Relaxed point defects in Li5Ni3Cu2O10 (P-1)

Each is one defect in a periodic cell, named by the atoms that it adds and removes. Nearby atoms may have rearranged, and its site needn't be the most stable one. Unless it was free, the lattice is the bulk crystal's, which may come from another functional.

One O vacancy (Cu12Li30Ni18O59, net moment 2 μB), relaxed in r2SCAN:
119
Lattice="7.0179 -7.3339 0.0272 -2.0207 -3.2377 -9.4074 19.7772 -10.7633 -9.4527" pbc="T T T"
O 18.539 -15.384 -17.861
O 20.876 -16.852 -17.809
Li 24.131 -19.761 -16.477
Li 21.737 -18.37 -16.489
Li 19.305 -16.826 -16.486
Li 16.87 -15.34 -16.485
O 20.198 -15.398 -15.283
O 17.742 -16.816 -15.152
O 17.728 -13.887 -15.25
O 15.406 -12.446 -15.181
O 13.074 -10.93 -15.129
Cu 18.607 -15.286 -14.154
Ni 16.197 -13.805 -14.153
Ni 23.422 -18.238 -14.102
Cu 21.003 -16.754 -14.103
Ni 13.84 -12.316 -14.108
Ni 11.471 -10.832 -14.096
Cu 9.058 -9.35 -14.114
O 19.527 -13.793 -13.156
O 16.945 -15.157 -13.084
O 21.878 -15.234 -13.107
O 14.605 -13.711 -13.096
O 17.207 -12.254 -13.112
O 12.259 -12.191 -13.053
O 19.416 -16.641 -12.981
O 9.926 -10.752 -13.032
O 14.858 -10.829 -13.038
O 7.471 -9.242 -12.974
Li 25.133 -18.204 -11.771
Li 22.727 -16.768 -11.773
Li 20.323 -15.21 -11.767
Li 17.966 -13.659 -11.76
Li 13.131 -10.777 -11.78
Li 8.205 -10.711 -11.754
Li 10.769 -9.278 -11.788
Li 8.354 -7.808 -11.757
Li 12.994 -13.646 -11.725
Li 15.564 -12.245 -11.74
Li 10.612 -12.119 -11.73
O 21.253 -13.791 -10.572
O 18.905 -12.287 -10.606
O 16.46 -13.564 -10.51
O 13.79 -12.23 -10.469
O 8.925 -12.129 -10.468
O 16.367 -10.844 -10.464
O 11.4 -10.662 -10.507
O 18.771 -15.177 -10.434
O 6.613 -10.668 -10.44
O 14.075 -9.329 -10.43
O 9.134 -9.17 -10.408
O 6.803 -7.742 -10.403
O 4.45 -6.17 -10.412
Cu 19.646 -13.674 -9.451
Ni 17.231 -12.196 -9.467
Ni 19.766 -10.796 -9.492
Ni 24.423 -16.651 -9.414
Cu 22.032 -15.147 -9.407
Ni 12.273 -12.1 -9.446
Ni 14.811 -10.725 -9.403
Ni 9.909 -10.606 -9.408
Ni 12.459 -9.226 -9.411
Ni 7.549 -9.132 -9.366
Cu 10.065 -7.695 -9.396
Cu 2.764 -6.202 -9.391
Ni 0.355 -4.72 -9.438
Cu 14.636 -13.58 -9.347
Cu 5.178 -7.639 -9.342
O 18.109 -10.798 -8.477
O 17.996 -13.541 -8.363
O 10.708 -12.031 -8.368
O 13.144 -10.725 -8.442
O 20.446 -15.064 -8.265
O 15.441 -12.092 -8.323
O 8.363 -10.504 -8.344
O 15.87 -9.214 -8.342
O 5.998 -9.073 -8.29
O 10.922 -9.125 -8.329
O 3.596 -7.57 -8.235
O 8.455 -7.598 -8.247
Li 16.367 -13.497 -7.07
Li 16.527 -10.649 -7.08
Li 9.251 -9.091 -7.066
Li 11.799 -7.692 -7.087
Li 2.01 -4.584 -7.055
Li -0.345 -3.18 -7.065
Li 14.054 -11.881 -6.952
Li 11.601 -10.562 -7.04
Li 14.203 -9.066 -7.025
Li 6.952 -7.793 -6.991
Li 4.304 -6.119 -6.988
O 5.354 -4.717 -5.879
O 17.28 -12.084 -5.836
O 14.828 -10.555 -5.774
O 9.91 -10.525 -5.776
O 12.501 -9.148 -5.753
O 7.584 -9.097 -5.727
O 5.26 -7.555 -5.71
O 10.169 -7.625 -5.704
O 7.82 -6.169 -5.74
O 2.878 -6.125 -5.708
Cu 15.702 -11.98 -4.694
Ni 13.288 -10.497 -4.704
Ni 10.933 -9.021 -4.694
Ni 8.578 -7.531 -4.67
Cu 6.161 -6.057 -4.686
Cu 3.763 -4.593 -4.719
Ni 1.353 -3.115 -4.725
Ni -1.006 -1.625 -4.709
O 11.694 -10.424 -3.68
O 7.014 -4.523 -3.656
O 9.369 -8.903 -3.639
O 7.043 -7.459 -3.612
O 4.562 -5.961 -3.566
Li 5.445 -4.62 -2.355
Li 7.869 -6.026 -2.315
Li 3.068 -3.002 -2.337
Li 0.713 -1.535 -2.332
O 6.162 -6.08 -1.063
O 3.948 -4.479 -1.009
